Relaxed structures: Fm-3m MnS(100) on I4/mmm Ba2ZrS4(001)

2 cells of MnS(100) on 2 of Ba2ZrS4(001), with [011] along [1-10]; the film is strained by −3.4% and −3.8% in the plane and +2.3% along its normal. The learned potential PET-MAD placed the film on the substrate, for up to three pairs of terminations. DFT then relaxed up to 6 Å on each side of the interface, with the rest of the substrate held and the rest of the film rigid, and the same atoms of each slab alone.

The interface (12 Ba, 28 Mn, 52 S and 6 Zr atoms), relaxed in r2SCAN+rVV10:
98
Lattice="4.9585 4.9585 0 -4.9585 4.9585 0 0 0 53.76" pbc="T T F"
S -0.006 4.953 6.944
S 4.953 4.953 6.944
Ba -2.472 2.478 7.378
Ba -2.472 7.436 7.378
S 0.006 2.477 9.517
Zr -4.955 4.956 9.481
S -2.478 4.956 9.516
Zr 0.003 4.956 9.481
S 2.48 4.956 9.516
S 0.006 7.435 9.517
Ba -2.479 2.479 11.753
Ba 2.479 2.479 11.753
S 0 0 12.096
S 0 4.958 12.096
S -2.479 2.479 14.819
S 2.479 2.479 14.819
Ba 0 0 15.162
Ba 0 4.958 15.162
Zr -2.479 2.479 17.398
S 0 2.479 17.398
Zr 2.479 2.479 17.398
S -2.479 4.958 17.398
S 2.479 4.958 17.398
S 0 7.438 17.398
Ba 0 0 19.635
Ba 0 4.958 19.635
S -2.479 2.479 19.978
S 2.479 2.479 19.978
S 0 0 22.701
S 0 4.958 22.701
Ba -2.479 2.479 23.044
Ba 2.479 2.479 23.044
S 0.026 2.479 25.296
S -2.48 4.927 25.297
Zr -0.002 4.957 25.273
S 2.478 4.986 25.299
Zr 4.956 4.957 25.273
S -0.033 7.437 25.3
Ba 2.459 2.47 27.612
Ba 2.461 7.432 27.612
S 0.011 0.011 27.83
S 0.007 4.965 27.831
Mn -4.921 4.964 30.291
Mn 0.037 4.964 30.293
S 0.054 2.49 30.698
S -2.446 4.959 30.698
S 2.513 4.958 30.698
S 0.055 7.449 30.696
Mn -2.405 2.458 31.175
Mn -2.404 7.417 31.175
Mn 0.014 2.486 33.402
Mn -2.438 4.997 33.403
Mn 2.521 4.997 33.401
Mn 0.014 7.444 33.404
S -2.451 2.502 33.545
S -4.924 4.973 33.468
S 0.034 4.973 33.467
S -2.451 7.461 33.545
Mn -2.44 2.491 36.116
S 0.039 2.491 36.116
Mn -4.919 4.97 36.116
S -2.44 4.97 36.116
Mn 0.039 4.97 36.116
S 2.518 4.97 36.116
Mn -2.44 7.45 36.116
S 0.039 7.45 36.116
S -2.451 2.502 38.749
Mn 0.029 2.502 38.749
S -4.93 4.981 38.749
Mn -2.451 4.981 38.749
S 0.029 4.981 38.749
Mn 2.508 4.981 38.749
S -2.451 7.46 38.749
Mn 0.028 7.46 38.749
Mn 0.018 0.033 41.381
Mn -2.461 2.512 41.381
S 0.018 2.512 41.381
Mn 2.497 2.512 41.381
S -2.461 4.992 41.381
Mn 0.018 4.992 41.381
S 2.497 4.992 41.381
S 0.018 7.471 41.381
S 0.02 0.029 44.01
S -2.459 2.508 44.008
S 2.499 2.508 44.01
S 0.02 4.988 44.008
Mn 0.019 2.509 44.113
Mn -2.459 4.988 44.112
Mn 2.499 4.988 44.113
Mn 0.02 7.467 44.112
Mn 0.015 0.031 46.567
Mn -2.465 2.51 46.565
Mn 2.494 2.51 46.567
Mn 0.015 4.989 46.565
S 0.017 2.509 46.779
S -2.464 4.99 46.779
S 2.496 4.988 46.779
S 0.015 7.469 46.779

The strained slab of Fm-3m MnS(100) alone (28 Mn and 28 S atoms), relaxed in r2SCAN+rVV10:
56
Lattice="4.9585 4.9585 0 -4.9585 4.9585 0 0 0 30.24" pbc="T T F"
S 0.055 2.484 7.101
S -2.425 4.963 7.101
S 2.534 4.963 7.101
S 0.055 7.442 7.101
Mn -2.41 2.47 7.353
Mn -4.89 4.949 7.353
Mn 0.069 4.949 7.353
Mn -2.41 7.428 7.353
Mn 0.02 2.515 9.736
Mn -2.459 4.994 9.736
Mn 2.5 4.994 9.736
Mn 0.02 7.473 9.736
S -2.451 2.506 9.866
S -4.93 4.986 9.866
S 0.029 4.986 9.866
S -2.451 7.465 9.866
Mn -2.435 2.491 12.489
S 0.044 2.491 12.489
Mn -4.915 4.971 12.489
S -2.435 4.971 12.489
Mn 0.044 4.971 12.489
S 2.523 4.971 12.489
Mn -2.435 7.45 12.489
S 0.044 7.45 12.489
S -2.446 2.502 15.122
Mn 0.033 2.502 15.122
S -4.925 4.981 15.122
Mn -2.446 4.981 15.122
S 0.033 4.981 15.122
Mn 2.512 4.981 15.122
S -2.446 7.46 15.122
Mn 0.033 7.46 15.122
Mn 0.022 0.033 17.755
Mn -2.457 2.513 17.755
S 0.023 2.513 17.755
Mn 2.502 2.513 17.755
S -2.457 4.992 17.755
Mn 0.022 4.992 17.755
S 2.502 4.992 17.755
S 0.023 7.471 17.755
S 0.025 0.029 20.383
S -2.454 2.508 20.382
S 2.504 2.508 20.383
S 0.025 4.988 20.382
Mn 0.024 2.509 20.486
Mn -2.455 4.988 20.486
Mn 2.503 4.989 20.486
Mn 0.024 7.467 20.486
Mn 0.019 0.031 22.94
Mn -2.46 2.51 22.939
Mn 2.498 2.51 22.94
Mn 0.02 4.989 22.939
S 0.021 2.509 23.152
S -2.46 4.99 23.152
S 2.501 4.988 23.152
S 0.02 7.469 23.152
